Relaxed crystal structures

Th3Ru (Cmcm), relaxed in r2SCAN:
{"group": "Cmcm", "cell": {"a": 3.753, "b": 11.839, "c": 9.982}, "sites": [["Th", "4c", 0, 0.0908, 0.25], ["Th", "8f", 0, 0.3627, 0.0584], ["Ru", "4c", 0, 0.7896, 0.25]]}

Th3Ru (Pnma), relaxed in r2SCAN:
{"group": "Pnma", "cell": {"a": 7.092, "b": 10.06, "c": 6.358}, "sites": [["Th", "4c", 0.047, 0.25, 0.8364], ["Th", "8d", 0.176, 0.064, 0.3422], ["Ru", "4c", 0.8739, 0.25, 0.4182]]}
